Relaxed surfaces of Ti6N (P-31m)

Miller indices refer to the conventional cell with roughly a = 5.1 Å, c = 4.7 Å. A slab's termination, or an adsorbate's site, needn't be the most stable one. Unless it was free, the lattice is the bulk crystal's, which may come from another functional.

A (2-1-11) slab (4 N and 24 Ti atoms), relaxed in RPBE:
28
Lattice="7.0571 0 0 1.385 6.9199 0 0 0 21.9284" pbc="T T F"
N 1.897 1.555 7.39
Ti 3.936 1.352 7.482
Ti 2.098 3.594 7.482
Ti 7.307 5.989 7.483
Ti 6.936 1.689 7.827
Ti 4.948 4.056 7.798
Ti 3.017 6.47 7.827
Ti 2.099 1.72 9.633
Ti 7.251 4.059 9.619
Ti 5.403 6.314 9.619
N 5.168 4.236 9.816
Ti 4.956 2.161 9.972
Ti 3.092 4.436 9.972
Ti 8.223 6.741 10.059
Ti 5.385 4.414 11.87
Ti 7.267 2.074 11.956
Ti 3.46 6.719 11.956
N 8.44 6.918 12.112
Ti 4.972 0.176 12.309
Ti 3.067 2.514 12.296
Ti 1.148 4.841 12.309
Ti 0.218 0.179 14.13
Ti 5.287 2.546 14.101
Ti 3.534 4.685 14.101
Ti 3.068 0.641 14.446
Ti 1.231 2.883 14.446
Ti 6.302 5.165 14.445
N 3.269 2.68 14.539

A (2-1-11) slab with O added as an adsorbate (4 N, 1 O and 24 Ti atoms), relaxed in RPBE with the first 14 atoms held:
29
Lattice="7.0571 0 0 1.385 6.9199 0 0 0 21.9284" pbc="T T F"
N 1.897 1.555 6.14
Ti 3.936 1.352 6.232
Ti 2.098 3.594 6.232
Ti 7.307 5.989 6.233
Ti 4.948 4.056 6.548
Ti 6.936 1.689 6.577
Ti 3.017 6.47 6.577
Ti 2.099 1.72 8.383
Ti 7.251 4.059 8.369
Ti 5.403 6.314 8.369
N 5.168 4.236 8.566
Ti 4.956 2.161 8.722
Ti 3.092 4.436 8.722
Ti 8.223 6.741 8.809
Ti 5.368 4.422 10.629
Ti 7.275 2.073 10.7
Ti 3.462 6.725 10.733
N 1.391 6.909 10.851
Ti 4.98 0.17 11.05
Ti 3.076 2.531 11.04
Ti 1.156 4.835 11.058
Ti 5.299 2.539 12.789
Ti 0.157 0.218 12.856
Ti 3.55 4.716 13
Ti 1.233 2.859 13.203
Ti 3.112 0.632 13.256
N 3.278 2.693 13.261
Ti 6.331 5.183 13.252
O 4.752 5.835 14.14

A (2-1-11) slab with O added as an adsorbate (4 N, 1 O and 24 Ti atoms), relaxed in RPBE with the first 14 atoms held:
29
Lattice="7.0571 0 0 1.385 6.9199 0 0 0 21.9284" pbc="T T F"
N 1.897 1.555 6.14
Ti 3.936 1.352 6.232
Ti 2.098 3.594 6.232
Ti 7.307 5.989 6.233
Ti 4.948 4.056 6.548
Ti 6.936 1.689 6.577
Ti 3.017 6.47 6.577
Ti 2.099 1.72 8.383
Ti 7.251 4.059 8.369
Ti 5.403 6.314 8.369
N 5.168 4.236 8.566
Ti 4.956 2.161 8.722
Ti 3.092 4.436 8.722
Ti 8.223 6.741 8.809
Ti 5.379 4.413 10.622
Ti 7.274 2.069 10.746
Ti 3.474 6.722 10.701
N 1.394 6.91 10.86
Ti 4.973 0.165 11.041
Ti 3.073 2.491 11.041
Ti 1.168 4.828 11.038
Ti 0.197 0.101 12.878
Ti 5.294 2.535 12.869
Ti 3.444 4.679 12.887
Ti 3.068 0.608 13.182
Ti 1.27 2.911 13.226
Ti 6.316 5.162 13.175
N 3.281 2.652 13.285
O 1.356 4.984 13.325

A (2-1-11) slab with N added as an adsorbate (5 N and 24 Ti atoms), relaxed in RPBE with the first 14 atoms held:
29
Lattice="7.0571 0 0 1.385 6.9199 0 0 0 21.9284" pbc="T T F"
N 1.897 1.555 6.14
Ti 3.936 1.352 6.232
Ti 2.098 3.594 6.232
Ti 7.307 5.989 6.233
Ti 4.948 4.056 6.548
Ti 6.936 1.689 6.577
Ti 3.017 6.47 6.577
Ti 2.099 1.72 8.383
Ti 7.251 4.059 8.369
Ti 5.403 6.314 8.369
N 5.168 4.236 8.566
Ti 4.956 2.161 8.722
Ti 3.092 4.436 8.722
Ti 8.223 6.741 8.809
Ti 5.37 4.414 10.622
Ti 3.477 6.719 10.699
Ti 7.274 2.064 10.763
N 1.396 6.905 10.858
Ti 4.974 0.167 11.04
Ti 3.075 2.483 11.043
Ti 1.17 4.826 11.048
Ti 0.187 0.061 12.887
Ti 5.284 2.525 12.871
Ti 3.407 4.694 12.898
Ti 3.071 0.608 13.176
Ti 6.362 5.157 13.185
N 3.278 2.655 13.285
Ti 1.278 2.943 13.266
N 1.366 4.965 13.266
